Relaxed surfaces of Zr4CuC2 (P63/mmc)

Miller indices refer to the conventional cell with roughly a = 3.3 Å, c = 24.4 Å. A slab's termination, or an adsorbate's site, needn't be the most stable one. Unless it was free, the lattice is the bulk crystal's, which may come from another functional.

A (0001) slab (4 C, 2 Cu and 8 Zr atoms), relaxed in r2SCAN:
14
Lattice="3.3364 0 0 -1.6682 2.8894 0 0 0 36.1614" pbc="T T F"
Zr 0 1.926 7.508
C 1.668 0.963 8.716
Zr 0 0 10.037
Cu 0 1.926 12.071
Zr 0 0 14.096
C 1.668 0.963 15.391
Zr 0 1.926 16.653
Zr 1.668 0.963 19.508
C 0 1.926 20.771
Zr 0 0 22.066
Cu 1.668 0.963 24.09
Zr 0 0 26.125
C 0 1.926 27.446
Zr 1.668 0.963 28.653

A (1 0 -1 11) slab (24 C, 12 Cu and 48 Zr atoms), relaxed in r2SCAN with the first 44 atoms held:
84
Lattice="3.3364 0 0 1.6682 39.8387 0 0 0 29.56" pbc="T T F"
Zr 3.336 5.029 11.858
Zr 1.668 30.849 12.476
Zr 1.668 23.796 12.729
Zr 3.336 39.488 12.726
Cu 1.668 7.019 12.893
C 1.668 21.481 12.86
C 3.336 32.396 12.926
Zr 1.668 19.185 13.017
Zr 1.668 14.388 13.059
C 3.336 1.177 13.15
C 1.668 12.092 13.216
Cu 1.668 26.554 13.183
Zr 1.668 9.777 13.347
Zr 1.668 33.923 13.35
Zr 1.668 2.724 13.6
Zr 3.336 28.544 14.218
Zr 3.336 21.491 14.471
Zr 1.668 37.183 14.468
Cu 3.336 4.714 14.635
C 3.336 19.176 14.602
C 1.668 30.09 14.668
Zr 3.336 12.083 14.801
Zr 3.336 16.88 14.759
Cu 3.336 24.249 14.925
C 3.336 38.711 14.892
C 3.336 9.787 14.958
Zr 3.336 7.472 15.089
Zr 3.336 31.618 15.092
Zr 3.336 0.419 15.342
Zr 1.668 26.238 15.96
Zr 1.668 19.186 16.213
Zr 3.336 34.878 16.21
C 1.668 16.871 16.344
Cu 1.668 2.409 16.377
C 3.336 27.785 16.41
Zr 1.668 9.778 16.544
Zr 1.668 14.574 16.501
C 1.668 36.406 16.634
C 1.668 7.482 16.7
Cu 1.668 21.944 16.667
Zr 1.668 5.167 16.831
Zr 1.668 29.313 16.834
Zr 3.336 37.952 17.084
Zr 3.336 23.933 17.703
Zr 3.336 6.485 7.453
C 1.668 7.955 7.796
Zr 3.336 25.836 7.953
Zr 3.336 9.356 8.564
Zr 1.668 4.1 9.225
C 1.668 26.048 9.339
C 3.336 5.548 9.531
Zr 1.668 23.719 9.517
Zr 1.668 7.099 9.976
Zr 1.668 14.049 10.034
Cu 1.668 9.948 10.584
Zr 3.336 1.914 11.018
Zr 3.336 26.003 10.982
C 3.336 23.723 11.129
Zr 3.336 21.493 11.304
C 1.668 3.412 11.39
C 3.336 14.358 11.413
Cu 3.336 28.792 11.528
Zr 3.336 11.981 11.614
Cu 3.336 8.425 11.669
Zr 3.336 16.982 17.946
Cu 3.336 20.537 17.891
Cu 3.336 0.171 18.032
C 3.336 14.605 18.147
C 1.668 25.551 18.17
Zr 3.336 7.469 18.257
C 3.336 5.239 18.431
Zr 3.336 27.049 18.543
Zr 3.336 2.96 18.578
Cu 1.668 19.014 18.976
Zr 1.668 14.914 19.526
Zr 1.668 21.864 19.584
Zr 1.668 5.244 20.043
C 3.336 23.414 20.029
C 1.668 2.915 20.222
Zr 1.668 24.862 20.335
Zr 3.336 19.607 20.997
Zr 3.336 3.127 21.607
C 1.668 21.007 21.764
Zr 3.336 22.478 22.107
